Relaxed structures: Pm-3m SrTiO3(110) on P-3m1 BaMg2P2(0001)

4 cells of SrTiO3(110) on 5 of BaMg2P2(0001), with [001] along [1-100]; the film is strained by −1.5% and −3.5% in the plane and +1.7% along its normal. The learned potential PET-MAD placed the film on the substrate, for up to three pairs of terminations. DFT then relaxed up to 6 Å on each side of the interface, with the rest of the substrate held and the rest of the film rigid, and the same atoms of each slab alone.

The interface (15 Ba, 30 Mg, 84 O, 30 P, 28 Sr and 28 Ti atoms), relaxed in r2SCAN+rVV10:
215
Lattice="0 7.5345 0 -10.8751 -3.7672 0 0 0 56" pbc="T T F"
Mg -8.706 -2.51 7.174
Mg -6.531 1.257 7.174
Mg -2.181 1.257 7.174
Mg -4.356 5.025 7.174
Mg -0.006 5.025 7.174
P -6.529 -1.256 7.726
P -8.704 2.511 7.726
P -4.354 2.511 7.726
P -0.004 2.511 7.726
P -2.179 6.279 7.726
Ba -10.874 -3.764 9.907
Ba -8.699 0.003 9.907
Ba -4.349 0.003 9.907
Ba -6.524 3.77 9.907
Ba -2.174 3.77 9.907
P -8.7 -2.511 11.992
P -6.525 1.256 11.992
P -2.175 1.256 11.992
P -4.35 5.023 11.992
P 0 5.023 11.992
Mg -6.525 -1.256 12.751
Mg -8.7 2.511 12.751
Mg -4.35 2.511 12.751
Mg 0 2.511 12.751
Mg -2.175 6.279 12.751
Mg -8.7 -2.511 14.608
Mg -6.525 1.256 14.608
Mg -2.175 1.256 14.608
Mg -4.35 5.023 14.608
Mg 0 5.023 14.608
P -6.525 -1.256 15.367
P -8.7 2.511 15.367
P -4.35 2.511 15.367
P 0 2.511 15.367
P -2.175 6.279 15.367
Ba -8.7 0 17.468
Ba -4.35 0 17.468
Ba 0 0 17.468
Ba -6.525 3.767 17.468
Ba -2.175 3.767 17.468
P -8.7 -2.511 19.57
P -6.525 1.256 19.57
P -2.175 1.256 19.57
P -4.35 5.023 19.57
P 0 5.023 19.57
Mg -6.525 -1.256 20.329
Mg -8.7 2.511 20.329
Mg -4.35 2.511 20.329
Mg 0 2.511 20.329
Mg -2.175 6.279 20.329
Mg -8.7 -2.511 22.186
Mg -6.525 1.256 22.186
Mg -2.175 1.256 22.186
Mg -4.35 5.023 22.186
Mg 0 5.023 22.186
P -6.525 -1.256 22.945
P -8.7 2.511 22.945
P -4.35 2.511 22.945
P 0 2.511 22.945
P -2.175 6.279 22.945
Ba -8.739 0.033 25.044
Ba -4.306 0.054 25.023
Ba -6.533 3.678 25.009
Ba -0.039 0.009 25.125
Ba -2.127 3.752 25.09
P -4.396 5.005 26.819
P -8.596 -2.557 27.021
P -0.182 5.085 27.28
P -2.052 1.3 27.358
Mg -6.463 -1.322 27.574
P -6.551 1.244 27.636
Mg -8.884 2.555 27.915
Mg -4.226 2.635 27.897
Mg -2.534 6.342 27.913
Mg -10.522 -1.152 27.963
O -9.433 -0.854 29.698
O -3.527 -1.049 29.783
O -3.782 2.912 29.8
O -9.094 2.726 29.867
Sr -2.484 0.981 30.615
O -5.59 4.744 30.592
O -10.873 -2.871 30.709
Sr -7.854 0.852 30.726
Sr -8.03 4.741 30.729
Ti -4.98 -1.002 30.881
O -5.26 0.901 30.969
Ti -10.521 2.808 30.981
Ti -5.141 2.86 30.969
Sr -2.478 4.653 31.028
Ti -10.585 -0.972 31.054
O -0.021 4.701 31.086
O -6.831 2.832 32.11
O -6.751 -0.978 32.192
O -1.379 2.685 32.186
O -1.368 6.689 32.191
O -4.049 -1.169 32.417
O -9.457 -1.087 32.428
O -4.103 2.999 32.44
O -9.535 2.926 32.486
O -8.052 0.925 33.617
Ti -7.901 -0.963 33.677
Sr -5.257 0.902 33.689
O -2.726 0.926 33.718
Ti -7.94 2.811 33.673
Ti -2.523 2.799 33.731
O -2.432 4.684 33.713
Ti -2.491 6.588 33.679
Sr -10.695 -2.842 33.801
Sr -10.658 0.933 33.782
O -7.951 4.689 33.802
Sr -5.283 4.709 33.821
O -6.579 2.752 35.033
O -3.892 -1.006 35.141
O -9.329 -0.939 35.139
O -6.601 -0.905 35.069
O -1.172 2.758 35.067
O -1.16 6.62 35.061
O -9.307 2.787 35.157
O -3.875 2.857 35.152
O -10.687 -2.843 36.512
Ti -10.687 -0.959 36.512
Ti -5.25 -0.959 36.512
O -10.687 0.924 36.512
Sr -7.969 0.924 36.512
O -5.25 0.924 36.512
Sr -2.531 0.924 36.512
Ti -10.687 2.808 36.512
Ti -5.25 2.808 36.512
Sr -7.969 4.691 36.512
O -5.25 4.691 36.512
Sr -2.531 4.691 36.512
O -9.328 -0.959 37.914
O -6.609 -0.959 37.914
O -3.89 -0.959 37.914
O -9.328 2.808 37.914
O -6.609 2.808 37.914
O -3.89 2.808 37.914
O -1.172 2.808 37.914
O -1.172 6.575 37.914
Sr -10.687 -2.843 39.316
Ti -7.969 -0.959 39.316
Sr -10.687 0.924 39.316
O -7.969 0.924 39.316
Sr -5.25 0.924 39.316
O -2.531 0.924 39.316
Ti -7.969 2.808 39.316
Ti -2.531 2.808 39.316
O -7.969 4.691 39.316
Sr -5.25 4.691 39.316
O -2.531 4.691 39.316
Ti -2.531 6.575 39.316
O -9.328 -0.959 40.719
O -6.609 -0.959 40.719
O -3.89 -0.959 40.719
O -9.328 2.808 40.719
O -6.609 2.808 40.719
O -3.89 2.808 40.719
O -1.172 2.808 40.719
O -1.172 6.575 40.719
O -10.687 -2.843 42.121
Ti -10.687 -0.959 42.121
Ti -5.25 -0.959 42.121
O -10.687 0.924 42.121
Sr -7.969 0.924 42.121
O -5.25 0.924 42.121
Sr -2.531 0.924 42.121
Ti -10.687 2.808 42.121
Ti -5.25 2.808 42.121
Sr -7.969 4.691 42.121
O -5.25 4.691 42.121
Sr -2.531 4.691 42.121
O -9.328 -0.959 43.523
O -6.609 -0.959 43.523
O -3.89 -0.959 43.523
O -9.328 2.808 43.523
O -6.609 2.808 43.523
O -3.89 2.808 43.523
O -1.172 2.808 43.523
O -1.172 6.575 43.523
Sr -10.653 -2.843 44.888
Ti -7.897 -0.958 44.938
Sr -10.653 0.924 44.888
O -8.002 0.925 44.935
Sr -5.215 0.924 44.888
O -2.564 0.925 44.935
Ti -7.897 2.809 44.938
Ti -2.46 2.809 44.938
O -8.002 4.692 44.935
Sr -5.215 4.691 44.888
O -2.564 4.692 44.935
Ti -2.46 6.576 44.938
O -9.45 -0.96 46.243
O -4.013 -0.96 46.243
O -9.45 2.807 46.243
O -4.013 2.807 46.243
O -6.694 -0.957 46.384
O -6.694 2.81 46.384
O -1.257 2.81 46.384
O -1.257 6.577 46.384
Sr -7.865 0.927 47.673
Sr -2.427 0.927 47.673
Sr -7.865 4.694 47.673
Sr -2.427 4.694 47.673
Ti -10.392 -0.958 47.807
Ti -4.955 -0.958 47.807
Ti -10.392 2.809 47.807
Ti -4.955 2.809 47.807
O -10.872 -2.84 48.01
O -10.872 0.927 48.01
O -5.434 0.927 48.01
O -5.434 4.694 48.01
O -8.974 -0.958 48.817
O -3.537 -0.958 48.817
O -8.974 2.809 48.817
O -3.537 2.809 48.817

The strained slab of Pm-3m SrTiO3(110) alone (84 O, 28 Sr and 28 Ti atoms), relaxed in r2SCAN+rVV10:
140
Lattice="0 7.5345 0 -10.8751 -3.7672 0 0 0 32" pbc="T T F"
O -9.01 -0.957 6.512
O -3.572 -0.957 6.512
O -9.01 2.81 6.512
O -3.572 2.81 6.512
O -5.465 0.927 7.321
O -0.028 0.927 7.321
O -5.465 4.694 7.321
O -0.028 4.694 7.321
Ti -10.43 -0.957 7.517
Ti -4.992 -0.957 7.517
Ti -10.43 2.81 7.517
Ti -4.992 2.81 7.517
Sr -7.899 0.927 7.635
Sr -2.462 0.927 7.635
Sr -7.899 4.694 7.635
Sr -2.462 4.694 7.635
O -6.725 -0.957 8.919
O -6.725 2.81 8.919
O -1.288 2.81 8.919
O -1.288 6.578 8.919
O -9.484 -0.957 9.086
O -4.046 -0.957 9.086
O -9.484 2.81 9.086
O -4.046 2.81 9.086
Sr -10.679 -2.841 10.421
Ti -7.92 -0.957 10.374
Sr -10.679 0.926 10.421
O -8.031 0.927 10.374
Sr -5.242 0.926 10.421
O -2.593 0.927 10.374
Ti -7.92 2.81 10.374
Ti -2.483 2.81 10.374
O -8.031 4.694 10.374
Sr -5.242 4.694 10.421
O -2.593 4.694 10.374
Ti -2.483 6.577 10.374
O -9.331 -0.957 11.823
O -6.613 -0.957 11.761
O -3.893 -0.957 11.823
O -9.331 2.81 11.823
O -6.613 2.81 11.761
O -3.893 2.81 11.823
O -1.175 2.81 11.761
O -1.175 6.577 11.761
O -10.686 -2.841 13.191
Ti -10.686 -0.957 13.191
Ti -5.248 -0.957 13.191
O -10.686 0.926 13.191
Sr -7.967 0.926 13.191
O -5.248 0.926 13.191
Sr -2.53 0.926 13.191
Ti -10.686 2.81 13.191
Ti -5.248 2.81 13.191
Sr -7.967 4.693 13.191
O -5.248 4.693 13.191
Sr -2.53 4.693 13.191
O -9.326 -0.957 14.593
O -6.608 -0.957 14.593
O -3.889 -0.957 14.593
O -9.326 2.81 14.593
O -6.608 2.81 14.593
O -3.889 2.81 14.593
O -1.17 2.81 14.593
O -1.17 6.577 14.593
Sr -10.686 -2.841 15.995
Ti -7.967 -0.957 15.995
Sr -10.686 0.926 15.995
O -7.967 0.926 15.995
Sr -5.248 0.926 15.995
O -2.53 0.926 15.995
Ti -7.967 2.81 15.995
Ti -2.53 2.81 15.995
O -7.967 4.693 15.995
Sr -5.248 4.693 15.995
O -2.53 4.693 15.995
Ti -2.53 6.577 15.995
O -9.326 -0.957 17.398
O -6.608 -0.957 17.398
O -3.889 -0.957 17.398
O -9.326 2.81 17.398
O -6.608 2.81 17.398
O -3.889 2.81 17.398
O -1.17 2.81 17.398
O -1.17 6.577 17.398
O -10.686 -2.841 18.8
Ti -10.686 -0.957 18.8
Ti -5.248 -0.957 18.8
O -10.686 0.926 18.8
Sr -7.967 0.926 18.8
O -5.248 0.926 18.8
Sr -2.53 0.926 18.8
Ti -10.686 2.81 18.8
Ti -5.248 2.81 18.8
Sr -7.967 4.693 18.8
O -5.248 4.693 18.8
Sr -2.53 4.693 18.8
O -9.326 -0.957 20.202
O -6.608 -0.957 20.202
O -3.889 -0.957 20.202
O -9.326 2.81 20.202
O -6.608 2.81 20.202
O -3.889 2.81 20.202
O -1.17 2.81 20.202
O -1.17 6.577 20.202
Sr -10.651 -2.841 21.567
Ti -7.896 -0.956 21.617
Sr -10.651 0.926 21.567
O -8 0.927 21.613
Sr -5.213 0.926 21.567
O -2.562 0.927 21.613
Ti -7.896 2.811 21.617
Ti -2.458 2.811 21.617
O -8 4.694 21.613
Sr -5.213 4.693 21.567
O -2.562 4.694 21.613
Ti -2.458 6.578 21.617
O -9.449 -0.958 22.921
O -4.011 -0.958 22.921
O -9.449 2.809 22.921
O -4.011 2.809 22.921
O -6.693 -0.955 23.062
O -6.693 2.812 23.062
O -1.255 2.812 23.062
O -1.255 6.579 23.062
Sr -7.863 0.928 24.352
Sr -2.425 0.928 24.352
Sr -7.863 4.696 24.352
Sr -2.425 4.696 24.352
Ti -10.391 -0.956 24.485
Ti -4.953 -0.956 24.485
Ti -10.391 2.811 24.485
Ti -4.953 2.811 24.485
O -10.87 -2.839 24.688
O -10.87 0.929 24.688
O -5.433 0.929 24.688
O -5.433 4.696 24.688
O -8.973 -0.956 25.496
O -3.535 -0.956 25.496
O -8.973 2.811 25.496
O -3.535 2.811 25.496
